Relaxed point defects in Bi2Mg4O9 (P-3c1)

Each is one defect in a periodic cell, named by the atoms that it adds and removes. Nearby atoms may have rearranged, and its site needn't be the most stable one. Unless it was free, the lattice is the bulk crystal's, which may come from another functional.

One interstitial Bi atom (Bi17Mg32O72, charge +5), loosely relaxed in r2SCAN:
121
Lattice="10.5745 0 0 5.2873 9.1578 0 0 0 14.2291" pbc="T T T"
Mg 10.579 3.015 0.183
Mg 7.897 7.646 0.183
Mg 13.248 7.652 0.184
O 3.396 0.187 1.221
O 8.652 0.176 1.187
O 1.116 1.577 1.188
O 6.175 1.605 1.151
O 8.716 2.846 1.222
O 3.592 3.008 1.151
O 6.095 4.541 1.151
O 11.169 4.689 1.245
O 3.752 6.123 1.22
O 9.054 6.299 1.246
O 11.505 7.323 1.245
O 6.096 7.404 1.185
Bi 0.001 -0.001 1.971
Bi 8.122 4.654 1.959
Bi 13.059 4.705 1.961
Bi 10.545 8.951 1.959
Bi 5.287 3.05 2.401
Mg 2.528 1.472 2.709
Mg 8.035 1.451 2.709
Mg 5.3 6.231 2.706
Mg 10.576 6.104 2.801
O 6.766 0.032 3.519
O 9.836 1.369 3.534
O 1.934 3.28 3.52
O 7.163 5.841 3.518
O 15.045 7.83 3.533
O 6.845 9.111 3.533
O 4.444 1.545 3.565
O 7.011 3.073 3.567
O 4.405 4.534 3.563
O 9.502 4.544 3.585
O 12.462 5.954 3.586
O 9.76 7.813 3.585
Mg 10.575 3.013 4.461
Mg 7.898 7.65 4.461
Mg 13.252 7.649 4.461
Mg 5.29 3.051 5.048
Bi 5.288 9.155 5.124
Bi 7.982 4.638 5.207
Bi 13.141 4.589 5.207
Bi 10.603 9.082 5.206
O 11.417 1.726 5.883
O 8.958 2.968 5.867
O 11.234 4.437 5.886
O 14.1 6.27 5.867
O 8.802 6.367 5.885
O 11.689 7.507 5.886
O 6.364 7.564 5.885
O 13.946 9.02 5.885
O 8.669 9.073 5.868
O 6.083 1.621 6.075
O 3.654 3.076 6.074
O 6.128 4.455 6.075
Mg 2.618 1.532 6.935
Mg 7.94 1.5 6.935
Mg 5.306 6.124 6.935
Mg 10.575 6.105 6.919
Mg 10.561 3.035 7.38
Mg 13.239 7.627 7.381
Mg 7.923 7.652 7.381
Mg 5.287 3.052 7.661
O 1.879 0.142 8.279
O 7.191 0.109 8.295
O 4.197 1.55 8.343
O 9.513 1.558 8.279
O 1.787 2.876 8.294
O 7.133 2.86 8.343
O 4.531 4.748 8.342
O 9.812 4.722 8.253
O 12.154 6.137 8.253
O 6.885 6.173 8.294
O 4.469 7.459 8.28
O 9.757 7.458 8.254
Bi 0 0 9.111
Bi 7.944 4.605 9.102
Bi 13.189 4.578 9.104
Bi 10.59 9.134 9.104
Mg 2.635 1.502 9.785
Mg 7.956 1.531 9.785
Mg 5.271 6.124 9.785
Mg 10.574 6.105 9.779
O 6.087 1.337 10.631
O 3.401 3.218 10.63
O 8.749 3.237 10.65
O 6.374 4.603 10.631
O 13.971 5.958 10.649
O 8.997 0.007 10.672
O 0.794 1.363 10.671
O 11.624 4.584 10.675
O 8.731 5.956 10.675
O 6.07 7.789 10.671
O 11.367 7.775 10.675
O 9.003 9.12 10.65
Mg 5.287 3.053 11.286
Mg 10.583 3.05 11.542
Mg 7.925 7.626 11.542
Mg 13.216 7.64 11.542
Bi 0 0 12.185
Bi 7.95 4.573 12.178
Bi 13.214 4.599 12.176
Bi 10.558 9.144 12.176
O 4.372 1.695 12.909
O 6.921 2.938 12.908
O 4.569 4.525 12.908
O 9.79 1.707 13.045
O 14.774 7.625 13.044
O 7.158 8.983 13.045
O 12.199 3.06 13.109
O 9.789 4.432 13.103
O 7.125 6.219 13.111
O 12.416 6.261 13.101
O 9.518 7.622 13.102
O 12.398 9.034 13.111
Mg 2.616 1.481 13.882
Mg 7.984 1.525 13.882
Mg 5.288 3.053 13.911
Mg 10.575 6.105 13.934
Mg 5.261 6.153 13.881

One interstitial Bi atom (Bi17Mg32O72, charge +3), loosely relaxed in r2SCAN:
121
Lattice="10.5745 0 0 5.2873 9.1578 0 0 0 14.2291" pbc="T T T"
Mg 10.562 3.018 0.194
Mg 13.255 7.635 0.193
Mg 7.908 7.66 0.193
O 6.268 1.474 1.08
O 3.431 2.993 1.083
O 6.165 4.68 1.074
O 3.405 0.185 1.214
O 8.666 0.155 1.189
O 1.093 1.577 1.191
O 8.712 2.855 1.215
O 11.177 4.69 1.222
O 3.747 6.115 1.213
O 9.049 6.292 1.219
O 11.498 7.333 1.218
O 6.107 7.426 1.187
Bi 0.001 0.001 1.978
Bi 8.102 4.667 1.964
Bi 13.058 4.683 1.967
Bi 10.564 8.967 1.965
Bi 5.288 3.05 2.375
Mg 2.542 1.469 2.701
Mg 8.031 1.464 2.7
Mg 5.287 6.223 2.699
Mg 10.575 6.104 2.751
O 6.792 0.025 3.528
O 9.837 1.372 3.547
O 1.915 3.261 3.53
O 7.153 5.866 3.525
O 15.042 7.832 3.546
O 6.846 9.109 3.546
O 4.435 1.396 3.644
O 7.141 3.138 3.648
O 4.276 4.619 3.64
O 9.528 4.564 3.572
O 12.428 5.968 3.576
O 9.765 7.777 3.573
Mg 10.596 3.029 4.47
Mg 7.901 7.624 4.468
Mg 13.228 7.659 4.47
Mg 5.293 3.049 5.012
Bi 5.287 9.156 5.132
Bi 7.973 4.584 5.179
Bi 13.191 4.609 5.183
Bi 10.558 9.116 5.18
O 11.427 1.715 5.898
O 9.007 2.978 5.921
O 11.284 4.439 5.899
O 8.78 6.321 5.897
O 14.067 6.307 5.923
O 11.659 7.549 5.899
O 6.349 7.561 5.898
O 8.651 9.025 5.92
O 13.949 9.034 5.899
O 6.083 1.632 6.081
O 3.666 3.07 6.078
O 6.117 4.449 6.08
Mg 2.627 1.524 6.927
Mg 7.942 1.51 6.927
Mg 5.296 6.121 6.927
Mg 10.575 6.104 6.894
Mg 10.57 3.038 7.368
Mg 7.922 7.641 7.367
Mg 13.232 7.632 7.367
Mg 5.287 3.052 7.617
O 1.885 0.136 8.295
O 7.2 0.114 8.308
O 4.201 1.554 8.349
O 9.515 1.563 8.295
O 1.788 2.866 8.307
O 7.128 2.86 8.349
O 4.533 4.743 8.349
O 9.828 4.722 8.267
O 12.147 6.149 8.267
O 6.876 6.177 8.307
O 9.75 7.444 8.267
O 4.464 7.458 8.296
Bi 0 0 9.113
Bi 7.949 4.606 9.094
Bi 13.186 4.581 9.097
Bi 10.59 9.129 9.094
Mg 2.636 1.503 9.788
Mg 7.955 1.531 9.788
Mg 5.272 6.123 9.788
Mg 10.574 6.105 9.769
O 6.085 1.338 10.628
O 3.404 3.218 10.628
O 6.373 4.601 10.628
O 9.002 0.004 10.675
O 0.79 1.361 10.675
O 8.744 3.239 10.651
O 11.624 4.585 10.663
O 8.732 5.956 10.664
O 13.972 5.954 10.651
O 6.071 7.793 10.676
O 11.365 7.775 10.664
O 9.008 9.125 10.652
Mg 5.288 3.052 11.3
Mg 10.578 3.052 11.547
Mg 7.93 7.629 11.547
Mg 13.216 7.636 11.547
Bi -0.001 0 12.204
Bi 7.945 4.582 12.181
Bi 13.208 4.59 12.178
Bi 10.571 9.145 12.181
O 4.376 1.704 12.905
O 6.913 2.935 12.901
O 4.575 4.518 12.902
O 9.765 1.703 13.047
O 12.153 3.037 13.043
O 7.128 6.272 13.044
O 14.791 7.604 13.045
O 7.167 9.008 13.047
O 12.443 9.005 13.042
O 9.789 4.437 13.085
O 12.411 6.258 13.084
O 9.523 7.62 13.084
Mg 2.612 1.518 13.917
Mg 7.955 1.501 13.918
Mg 5.29 3.056 13.937
Mg 5.296 6.139 13.917
Mg 10.575 6.106 13.954

One interstitial Bi atom (Bi17Mg32O72, charge +4, atomic moments summing to 0.9 μB), loosely relaxed in r2SCAN:
121
Lattice="10.5745 0 0 5.2873 9.1578 0 0 0 14.2291" pbc="T T T"
Mg 10.568 3.016 0.191
Mg 13.254 7.642 0.19
Mg 7.903 7.656 0.19
O 6.219 1.543 1.114
O 3.516 3.001 1.116
O 6.129 4.608 1.113
O 3.401 0.188 1.218
O 8.658 0.166 1.189
O 1.106 1.578 1.19
O 8.712 2.85 1.219
O 11.167 4.689 1.235
O 3.751 6.118 1.217
O 9.054 6.302 1.233
O 11.505 7.324 1.232
O 6.101 7.415 1.187
Bi 0.002 0.001 1.982
Bi 8.122 4.666 1.961
Bi 13.05 4.699 1.964
Bi 10.555 8.948 1.963
Bi 5.287 3.051 2.4
Mg 2.534 1.467 2.71
Mg 8.038 1.459 2.708
Mg 5.291 6.23 2.707
Mg 10.575 6.104 2.782
O 6.779 0.031 3.519
O 9.839 1.373 3.541
O 1.926 3.27 3.521
O 7.157 5.853 3.518
O 15.04 7.833 3.54
O 6.846 9.107 3.541
O 4.44 1.472 3.606
O 7.076 3.106 3.608
O 4.342 4.575 3.603
O 9.515 4.553 3.581
O 12.447 5.962 3.583
O 9.761 7.797 3.582
Mg 10.589 3.022 4.465
Mg 7.898 7.633 4.465
Mg 13.238 7.657 4.465
Mg 5.289 3.05 5.029
Bi 5.287 9.156 5.126
Bi 7.971 4.61 5.189
Bi 13.17 4.595 5.19
Bi 10.582 9.105 5.189
O 11.422 1.72 5.89
O 8.982 2.973 5.891
O 11.261 4.438 5.891
O 8.789 6.341 5.89
O 14.084 6.289 5.892
O 11.672 7.53 5.89
O 6.355 7.562 5.891
O 8.659 9.049 5.891
O 13.948 9.028 5.891
O 6.084 1.627 6.079
O 3.659 3.073 6.078
O 6.121 4.451 6.079
Mg 2.622 1.528 6.931
Mg 7.941 1.505 6.931
Mg 5.301 6.122 6.931
Mg 10.575 6.104 6.903
Mg 10.565 3.037 7.371
Mg 7.922 7.646 7.371
Mg 13.236 7.629 7.371
Mg 5.287 3.052 7.635
O 1.882 0.139 8.286
O 7.197 0.111 8.302
O 4.199 1.552 8.346
O 9.514 1.561 8.286
O 1.786 2.87 8.301
O 7.131 2.86 8.345
O 4.533 4.746 8.345
O 9.82 4.722 8.259
O 12.15 6.143 8.258
O 6.88 6.176 8.301
O 4.466 7.458 8.287
O 9.754 7.451 8.259
Bi 0 0 9.111
Bi 7.946 4.605 9.098
Bi 13.188 4.578 9.096
Bi 10.591 9.132 9.098
Mg 2.636 1.502 9.786
Mg 7.955 1.531 9.786
Mg 5.27 6.123 9.786
Mg 10.574 6.105 9.771
O 6.087 1.338 10.629
O 3.402 3.218 10.629
O 8.749 3.237 10.649
O 6.372 4.602 10.629
O 13.97 5.957 10.649
O 9.004 9.121 10.649
O 8.999 0.006 10.674
O 0.793 1.362 10.674
O 11.624 4.584 10.669
O 8.733 5.957 10.669
O 6.07 7.79 10.674
O 11.367 7.773 10.669
Mg 5.287 3.053 11.293
Mg 10.582 3.051 11.546
Mg 7.926 7.626 11.546
Mg 13.216 7.639 11.546
Bi 0 0 12.192
Bi 7.948 4.574 12.172
Bi 13.213 4.595 12.174
Bi 10.563 9.145 12.172
O 4.373 1.699 12.906
O 6.917 2.936 12.904
O 4.573 4.521 12.905
O 9.778 1.704 13.048
O 14.783 7.615 13.046
O 7.162 8.995 13.048
O 12.176 3.05 13.079
O 9.787 4.434 13.095
O 7.128 6.244 13.08
O 12.415 6.258 13.094
O 9.521 7.622 13.094
O 12.419 9.02 13.079
Mg 2.617 1.5 13.903
Mg 7.969 1.515 13.903
Mg 5.289 3.053 13.925
Mg 5.277 6.143 13.902
Mg 10.575 6.106 13.946

One interstitial Bi atom (Bi17Mg32O72, charge +2, atomic moments summing to 0.9 μB), loosely relaxed in r2SCAN:
121
Lattice="10.5745 0 0 5.2873 9.1578 0 0 0 14.2291" pbc="T T T"
Mg 10.56 3.009 0.188
Mg 13.273 7.608 0.2
Mg 7.896 7.671 0.212
O 6.328 1.623 1.016
O 3.423 3.02 1.066
O 6.168 4.667 1.081
O 8.665 0.148 1.18
O 3.274 0.201 1.209
O 1.056 1.59 1.201
O 8.748 2.866 1.207
O 11.161 4.64 1.229
O 3.767 6.097 1.214
O 9.044 6.284 1.215
O 11.583 7.189 1.224
O 6.092 7.42 1.189
Bi 10.587 8.915 1.824
Bi 8.098 4.656 1.981
Bi 13.039 4.694 1.969
Bi 15.858 9.157 1.982
Bi 5.266 2.991 2.379
Mg 2.542 1.452 2.72
Mg 8.02 1.469 2.686
Mg 5.279 6.21 2.714
Mg 10.567 6.122 2.767
O 6.81 0.058 3.546
O 1.906 3.264 3.531
O 7.148 5.881 3.53
O 9.827 1.371 3.554
O 7.151 3.155 3.622
O 9.531 4.573 3.581
O 12.424 5.974 3.587
O 9.755 7.784 3.585
O 15.033 7.831 3.552
O 6.831 9.105 3.563
O 4.273 4.622 3.658
O 4.372 1.495 3.758
Mg 10.593 3.034 4.466
Mg 7.918 7.627 4.474
Mg 13.208 7.685 4.47
Mg 5.236 3.045 5.017
Bi 10.557 9.132 5.105
Bi 15.859 9.156 5.138
Bi 7.96 4.58 5.159
Bi 13.188 4.625 5.171
O 11.424 1.717 5.903
O 8.999 2.981 5.925
O 11.283 4.444 5.905
O 8.763 6.307 5.916
O 14.063 6.318 5.932
O 6.346 7.562 5.906
O 11.648 7.576 5.907
O 8.669 9.021 5.937
O 13.956 9.038 5.917
O 6.067 1.636 6.089
O 3.642 3.109 6.135
O 6.104 4.443 6.075
Mg 2.631 1.52 6.919
Mg 7.927 1.512 6.916
Mg 5.292 6.12 6.92
Mg 10.574 6.119 6.881
Mg 10.569 3.041 7.358
Mg 7.927 7.645 7.357
Mg 13.226 7.635 7.355
Mg 5.288 3.049 7.604
O 1.886 0.134 8.297
O 7.207 0.116 8.317
O 9.512 1.566 8.294
O 1.78 2.858 8.319
O 7.127 2.862 8.35
O 9.833 4.726 8.267
O 12.149 6.149 8.268
O 6.876 6.182 8.304
O 9.748 7.437 8.283
O 4.459 7.456 8.298
O 4.198 1.559 8.359
O 4.545 4.743 8.357
Bi 10.573 0 9.104
Bi 7.952 4.609 9.081
Bi 13.192 4.577 9.088
Bi 10.591 9.129 9.088
Mg 2.637 1.498 9.789
Mg 7.957 1.535 9.786
Mg 5.274 6.123 9.784
Mg 10.583 6.102 9.767
O 6.088 1.337 10.626
O 3.418 3.209 10.623
O 8.756 3.248 10.636
O 6.384 4.609 10.619
O 13.98 5.944 10.649
O 8.998 -0.001 10.675
O 0.786 1.356 10.669
O 11.635 4.578 10.658
O 8.739 5.965 10.661
O 6.07 7.792 10.669
O 11.368 7.774 10.666
O 9.01 9.121 10.657
Mg 5.304 3.057 11.307
Mg 10.585 3.05 11.539
Mg 13.217 7.62 11.549
Mg 7.926 7.632 11.553
Bi 2.652 4.564 12.176
Bi 7.958 4.59 12.174
Bi 10.576 9.148 12.183
Bi 15.857 9.153 12.204
O 4.386 1.707 12.914
O 6.93 2.939 12.856
O 4.599 4.502 12.895
O 9.759 1.702 13.033
O 12.155 3.017 13.027
O 7.133 6.276 13.042
O 14.798 7.587 13.039
O 7.163 9.007 13.032
O 9.806 4.437 13.067
O 12.428 6.234 13.065
O 9.539 7.625 13.111
O 12.445 8.996 13.055
Mg 2.612 1.51 13.948
Mg 7.956 1.514 13.925
Mg 5.305 6.121 13.932
Mg 5.34 3.048 13.954
Mg 10.597 6.085 13.975

O in place of one Mg atom (Bi16Mg31O73, charge +2, atomic moments summing to 1.7 μB), loosely relaxed in r2SCAN:
120
Lattice="10.5745 0 0 5.2873 9.1578 0 0 0 14.2291" pbc="T T T"
Mg 5.241 3.026 0.215
Mg 10.596 3.039 0.213
Mg 7.942 7.628 0.225
Mg 13.205 7.667 0.181
O 8.665 0.138 1.147
O 11.397 7.469 1.149
O 3.399 0.134 1.168
O 1.05 1.531 1.187
O 6.358 1.61 1.205
O 8.798 2.859 1.221
O 5.936 4.691 1.224
O 11.353 4.733 1.162
O 9.025 6.095 1.245
O 3.748 6.24 1.179
O 6.163 7.398 1.222
O 3.414 2.864 1.255
Bi 7.84 4.538 1.898
Bi 13.262 4.679 1.906
Bi 5.292 0.021 1.988
Bi 5.261 9.1 1.978
Mg 2.614 1.439 2.599
Mg 10.663 6.18 2.576
Mg 7.943 1.492 2.654
Mg 5.312 6.087 2.689
O 9.726 1.183 3.519
O 4.468 1.354 3.546
O 4.121 4.501 3.543
O 12.457 5.931 3.54
O 9.811 7.778 3.536
O 12.144 9.156 3.543
O 7.253 3.225 3.562
O 12.096 3.257 3.557
O 10.056 4.402 3.593
O 7.308 5.844 3.552
O 4.513 7.698 3.556
O 6.868 9.143 3.569
O 10.736 3.298 3.934
Mg 5.261 3.02 4.449
Mg 7.966 7.62 4.443
Mg 13.228 7.655 4.447
Bi 5.267 9.112 5.066
Bi 10.588 9.146 5.107
Bi 7.912 4.503 5.22
Bi 13.211 4.661 5.2
O 6.097 1.722 5.908
O 3.675 2.999 5.861
O 5.981 4.445 5.886
O 8.805 6.248 5.867
O 14.082 6.348 5.92
O 6.374 7.552 5.878
O 11.662 7.583 5.916
O 8.701 8.999 5.927
O 13.97 9.032 5.926
O 8.932 3.003 6.08
O 11.438 4.516 6.148
O 11.436 1.509 6.226
Mg 2.755 1.536 6.913
Mg 7.896 1.509 6.921
Mg 5.292 6.125 6.888
Mg 10.587 6.152 6.938
Mg 10.573 3.084 7.348
Mg 7.922 7.621 7.327
Mg 5.28 3.072 7.368
Mg 13.222 7.652 7.369
O 1.836 0.162 8.218
O 7.168 0.146 8.313
O 4.228 1.586 8.309
O 9.482 1.603 8.325
O 1.832 2.868 8.328
O 7.064 2.878 8.33
O 4.507 4.739 8.269
O 9.83 4.741 8.328
O 6.869 6.14 8.269
O 4.468 7.466 8.29
O 9.714 7.47 8.302
O 12.15 6.229 8.363
Bi 5.279 0.004 9.127
Bi 10.518 0.025 9.126
Bi 7.93 4.579 9.12
Bi 13.194 4.609 9.111
Mg 7.899 1.542 9.805
Mg 2.64 1.573 9.799
Mg 5.278 6.116 9.768
Mg 10.557 6.115 9.806
O 6.07 7.815 10.647
O 3.681 0.013 10.658
O 8.976 0.015 10.684
O 6.048 1.373 10.686
O 11.355 1.369 10.662
O 3.434 3.244 10.678
O 8.706 3.22 10.682
O 6.345 4.594 10.675
O 11.63 4.587 10.682
O 8.699 5.953 10.678
O 14.004 5.95 10.671
O 11.333 7.805 10.684
Mg 13.203 7.635 11.546
Mg 5.277 3.069 11.568
Mg 10.566 3.06 11.561
Mg 7.913 7.637 11.562
Bi 5.263 0.006 12.228
Bi 10.561 0.011 12.223
Bi 7.926 4.581 12.218
Bi 13.208 4.584 12.218
O 9.739 1.72 13.038
O 12.148 3.009 13.042
O 12.396 6.293 13.041
O 9.491 7.582 13.043
O 14.795 7.596 13.033
O 7.163 9.004 13.04
O 12.446 9.034 13.031
O 4.433 1.712 13.054
O 6.856 3.033 13.08
O 4.504 4.441 13.085
O 9.809 4.439 13.06
O 7.11 6.266 13.086
Mg 10.583 6.106 13.935
Mg 2.61 1.511 13.96
Mg 7.923 1.525 13.963
Mg 5.279 6.12 13.964

O in place of one Mg atom (Bi16Mg31O73, charge -2), loosely relaxed in r2SCAN:
120
Lattice="10.5745 0 0 5.2873 9.1578 0 0 0 14.2291" pbc="T T T"
Mg 5.287 3.072 0.204
Mg 10.559 3.069 0.25
Mg 7.93 7.639 0.203
Mg 13.219 7.649 0.217
O 8.649 2.967 1.028
O 8.675 0.156 1.111
O 6.301 1.544 1.111
O 1.1 1.567 1.114
O 3.493 2.891 1.135
O 8.995 6.186 1.144
O 3.374 0.14 1.163
O 6.018 4.734 1.168
O 11.35 4.736 1.156
O 3.707 6.185 1.186
O 6.123 7.449 1.173
O 11.402 7.461 1.163
Bi 0.008 0.013 1.958
Bi 2.67 4.584 2.002
Bi 7.912 4.636 1.997
Bi 10.538 9.144 1.987
Mg 7.774 1.571 2.521
Mg 2.625 1.544 2.644
Mg 10.587 6.088 2.649
Mg 5.272 6.147 2.687
O 9.645 1.612 3.055
O 6.851 0.007 3.523
O 4.502 1.375 3.537
O 1.972 3.241 3.49
O 7.125 3.212 3.532
O 9.441 4.665 3.489
O 9.773 7.796 3.542
O 1.569 0.031 3.554
O 4.241 4.636 3.563
O 7.098 5.965 3.556
O 12.418 5.97 3.552
O 15.057 7.897 3.56
O 10.191 1.898 4.324
Mg 5.284 3.105 4.463
Mg 7.915 7.611 4.452
Mg 13.231 7.64 4.468
Bi 5.287 0.009 5.097
Bi 8.03 4.524 5.097
Bi 13.129 4.535 5.094
Bi 0.046 0.043 5.224
O 6.106 1.702 5.937
O 3.698 3.002 5.933
O 6.088 4.429 5.907
O 8.79 6.285 5.917
O 14.03 6.253 5.91
O 6.377 7.549 5.917
O 11.634 7.601 5.925
O 8.693 9.02 5.94
O 13.949 9.017 5.94
O 11.413 4.499 6.155
O 8.8 3.147 6.335
O 0.828 1.358 6.554
Mg 5.297 6.072 6.819
Mg 7.893 1.505 6.938
Mg 10.588 6.132 6.913
Mg 2.727 1.501 6.976
Mg 5.297 3.079 7.333
Mg 10.581 3.051 7.294
Mg 7.949 7.595 7.344
Mg 13.248 7.627 7.331
O 7.19 0.11 8.323
O 4.263 1.597 8.338
O 4.541 4.742 8.288
O 6.885 6.112 8.279
O 4.52 7.49 8.255
O 9.756 7.451 8.317
O 9.451 1.62 8.41
O 7.008 2.819 8.426
O 1.839 2.855 8.376
O 9.882 4.738 8.382
O 12.174 6.226 8.368
O 2.064 0.036 8.488
Bi 0.071 0.066 9.038
Bi 7.953 4.532 9.079
Bi 13.215 4.601 9.095
Bi 10.588 9.156 9.125
Mg 5.314 6.131 9.743
Mg 2.679 1.545 9.839
Mg 7.941 1.508 9.827
Mg 10.575 6.111 9.808
O 3.737 0.01 10.701
O 0.806 1.388 10.674
O 6.084 1.355 10.692
O 3.457 3.24 10.68
O 8.727 3.215 10.69
O 6.369 4.599 10.658
O 11.66 4.596 10.686
O 3.451 5.954 10.659
O 8.714 5.951 10.666
O 6.081 7.809 10.653
O 11.363 7.796 10.687
O 14.311 9.142 10.657
Mg 5.305 3.073 11.538
Mg 7.927 7.637 11.537
Mg 13.232 7.637 11.545
Mg 10.586 3.067 11.566
Bi -0.001 -0.001 12.188
Bi 5.292 0.009 12.242
Bi 2.656 4.594 12.224
Bi 7.936 4.594 12.21
O 4.448 1.724 13.021
O 9.759 1.716 13.016
O 6.845 3.011 12.988
O 12.157 3.026 13.025
O 4.55 4.468 13.03
O 9.84 4.463 13.013
O 7.098 6.299 13.031
O 12.396 6.307 13.027
O 9.513 7.59 13.036
O 14.805 7.589 13.031
O 7.184 9.026 13.015
O 12.483 9.028 13.014
Mg 7.933 1.544 13.929
Mg 2.641 1.546 13.974
Mg 5.287 6.117 13.996
Mg 10.579 6.108 13.99

O in place of one Mg atom (Bi16Mg31O73, charge -4), loosely relaxed in r2SCAN:
120
Lattice="10.5745 0 0 5.2873 9.1578 0 0 0 14.2291" pbc="T T T"
Mg 5.319 3.072 0.194
Mg 7.971 7.636 0.193
Mg 13.235 7.626 0.206
Mg 10.58 3.051 0.263
O 3.453 0.136 1.14
O 8.729 0.089 1.078
O 1.109 1.53 1.106
O 6.334 1.566 1.096
O 3.507 2.885 1.119
O 11.371 4.728 1.13
O 6.038 4.758 1.076
O 3.713 6.144 1.137
O 9.019 6.172 1.111
O 6.155 7.439 1.107
O 8.764 2.907 1.191
O 11.427 7.46 1.161
Bi 5.304 9.11 1.946
Bi 5.347 0.026 1.995
Bi 2.676 4.568 2
Bi 7.899 4.64 1.993
Mg 2.644 1.496 2.629
Mg 10.571 6.092 2.628
Mg 5.302 6.091 2.656
Mg 8.037 1.716 3.06
O 6.909 3.329 3.349
O 9.928 1.265 3.387
O 4.513 1.366 3.541
O 1.953 3.198 3.472
O 4.205 4.626 3.544
O 9.45 4.662 3.456
O 7.111 5.977 3.504
O 12.398 5.953 3.535
O 4.522 7.753 3.524
O 9.813 7.801 3.528
O 6.944 9.118 3.534
O 6.902 0.023 3.565
Mg 13.279 7.596 4.45
Mg 5.25 3.117 4.453
Mg 7.912 7.543 4.453
Bi 10.615 0.118 5.048
O 8.539 2.342 5.006
Bi 8.076 4.36 5.104
Bi 13.076 4.511 5.074
Bi 10.57 9.139 5.095
O 3.666 3.004 5.917
O 6.082 4.402 5.883
O 8.767 6.237 5.886
O 14.008 6.206 5.901
O 6.333 7.637 5.911
O 11.65 7.589 5.931
O 8.69 8.993 5.933
O 14.027 8.959 5.918
O 6.019 1.676 5.983
O 11.35 4.523 6.129
O 11.417 1.615 6.162
Mg 7.944 1.599 6.789
Mg 5.315 6.075 6.76
Mg 2.671 1.495 6.9
Mg 10.573 6.14 6.949
O 8.633 3.619 7.01
Mg 5.27 3.065 7.342
Mg 10.596 3.097 7.337
Mg 7.922 7.593 7.302
Mg 13.274 7.626 7.303
O 7.218 0.117 8.287
O 4.201 1.578 8.318
O 9.501 1.576 8.318
O 1.836 2.864 8.349
O 4.528 4.731 8.267
O 6.904 6.1 8.26
O 4.505 7.429 8.278
O 9.747 7.486 8.305
O 1.957 0.097 8.359
O 12.224 6.27 8.377
O 6.863 2.759 8.553
O 10.083 4.814 8.552
Bi 8.047 4.461 8.897
Bi 0.023 0.001 9.069
Bi 5.32 0.027 9.094
Bi 13.213 4.616 9.095
Mg 5.368 6.07 9.713
Mg 2.666 1.533 9.788
Mg 7.937 1.52 9.781
Mg 10.588 6.157 9.872
O 8.77 3.197 10.632
O 6.384 4.578 10.642
O 6.091 7.802 10.642
O 3.743 0.009 10.668
O 6.095 1.345 10.698
O 0.804 1.376 10.663
O 3.461 3.224 10.654
O 11.691 4.606 10.719
O 3.484 5.946 10.659
O 8.723 5.973 10.656
O 11.396 7.817 10.679
O 14.304 9.153 10.655
Mg 5.333 3.073 11.512
Mg 7.951 7.632 11.527
Mg 13.251 7.629 11.542
Mg 10.591 3.069 11.564
Bi 7.944 4.6 12.119
Bi 0.02 0.007 12.199
Bi 5.318 0.019 12.231
Bi 2.681 4.579 12.215
O 4.461 1.735 12.998
O 9.769 1.713 13.024
O 6.907 3.014 13
O 12.176 3.011 13.026
O 9.831 4.441 13.006
O 4.577 4.453 13
O 7.129 6.305 12.994
O 12.411 6.299 13.015
O 9.545 7.59 13.011
O 14.825 7.571 12.991
O 7.217 9.031 12.995
O 12.505 9.031 13.024
Mg 2.668 1.535 13.983
Mg 5.326 6.111 13.956
Mg 10.589 6.094 13.976
Mg 7.964 1.545 14.065
